Relaxed point defects in Al2NiTiO6 (R3)

Each is one defect in a periodic cell, named by the atoms that it adds and removes. Nearby atoms may have rearranged, and its site needn't be the most stable one. Unless it was free, the lattice is the bulk crystal's, which may come from another functional.

One O vacancy (Al26Ni13O77Ti13, net moment 24 μB), relaxed in r2SCAN+U:
129
Lattice="-2.4445 9.8795 4.4851 9.7782 -2.8227 4.4851 7.3336 7.0568 -4.4851" pbc="T T T"
Al 7.331 7.062 -2.462
Al 7.329 4.243 -2.068
Al 9.77 8.459 -2.072
Al 4.883 8.46 -2.032
O 4.154 4.164 -1.154
O 8.999 4.18 -1.219
O 6.574 5.721 -1.171
O 11.465 5.708 -1.165
O 3.976 7.053 -1.169
O 8.876 7.061 -1.158
O 9.016 9.952 -1.164
O 6.441 11.291 -1.181
O 6.543 8.392 -1.148
Ti 2.422 1.401 -0.278
Ti 9.773 5.619 -0.287
Ti 7.342 9.882 -0.271
Ti 4.9 14.105 -0.281
Ti 14.63 5.635 -0.245
Ti 4.922 5.671 -0.244
Ni 4.889 2.804 0.3
Ni 9.833 2.776 0.29
Ni 2.442 7.064 0.32
Ni 7.351 7.067 0.317
Ni 12.214 7.052 0.303
Ni 4.897 11.286 0.295
Ni 9.778 11.295 0.31
O 3.085 11.207 1.133
O 3.269 0.187 1.203
O 0.95 1.321 1.217
O 5.894 1.291 1.177
O 3.075 2.738 1.171
O 7.995 2.719 1.181
O 12.783 2.697 1.189
O 0.83 4.447 1.177
O 5.716 4.437 1.181
O 10.591 4.423 1.175
O 15.471 4.425 1.2
O 3.436 5.544 1.182
O 8.32 5.535 1.177
O 13.199 5.522 1.181
O 15.292 6.949 1.187
O 0.628 6.968 1.176
O 5.529 6.97 1.182
O 10.417 6.954 1.181
O 3.269 8.683 1.18
O 8.169 8.683 1.196
O 13.049 8.662 1.167
O 5.883 9.777 1.182
O 10.765 9.772 1.184
O 7.969 11.204 1.181
O 5.709 12.905 1.165
O 10.604 12.904 1.183
O 3.409 13.994 1.178
O 8.326 14.008 1.174
O 5.502 15.434 1.162
Al 4.883 -0.006 2.008
Al 2.454 4.23 2.017
Al 7.342 4.227 2.007
Al 12.192 4.239 2.032
Al 4.889 8.482 2.026
Al 9.791 8.454 2.015
Al 14.668 8.461 2.017
Al 2.436 12.679 2.021
Al 7.329 12.714 2.015
Al 9.681 -0.123 2.169
Al 7.326 1.416 2.428
Al 0.008 5.646 2.433
Al 4.889 5.647 2.443
Al 9.774 5.645 2.426
Al 2.451 9.909 2.446
Al 7.335 9.887 2.438
Al 12.24 9.86 2.409
Al 9.781 14.117 2.428
Al 12.322 1.436 2.531
O 11.223 0.147 3.139
O 6.44 -0.003 3.314
O 4.112 1.337 3.312
O 8.966 1.333 3.321
O 6.562 2.895 3.302
O 11.446 2.891 3.298
O 3.991 4.245 3.315
O 8.877 4.239 3.311
O 1.671 5.573 3.313
O 6.554 5.571 3.31
O 11.438 5.564 3.312
O -0.767 7.11 3.31
O 4.127 7.133 3.314
O 9.013 7.137 3.311
O 13.895 7.121 3.309
O 1.555 8.486 3.312
O 6.437 8.478 3.311
O 11.313 8.488 3.313
O -0.794 9.746 3.272
O 4.133 9.812 3.31
O 13.894 9.795 3.298
O 1.759 11.413 3.252
O 6.593 11.364 3.327
O 11.491 11.367 3.288
O 4.034 12.72 3.314
O 8.88 12.711 3.322
O 13.753 12.688 3.305
O 11.437 14.02 3.33
O 9.006 -1.394 3.355
O 8.978 9.834 3.362
Ti 4.884 2.82 4.196
Ti 9.763 2.82 4.215
Ti 2.441 7.069 4.207
Ti 7.331 7.056 4.207
Ti 12.216 7.062 4.22
Ti 4.904 11.317 4.21
Ti 9.854 11.306 4.151
Ni 9.779 0.001 4.848
Ni 7.332 4.227 4.782
Ni -0.006 8.483 4.792
Ni 4.898 8.476 4.792
Ni 9.758 8.472 4.804
Ni 12.219 12.701 4.81
O 5.526 4.133 5.65
O 8.152 5.841 5.635
O 8.322 2.705 5.656
O 5.877 6.949 5.664
O 10.767 6.957 5.654
O 3.092 8.37 5.666
O 7.946 8.385 5.666
O 5.749 10.08 5.678
O 10.523 10.135 5.651
Al 4.898 5.644 6.485
Al 9.772 5.661 6.503
Al 7.339 7.011 6.922
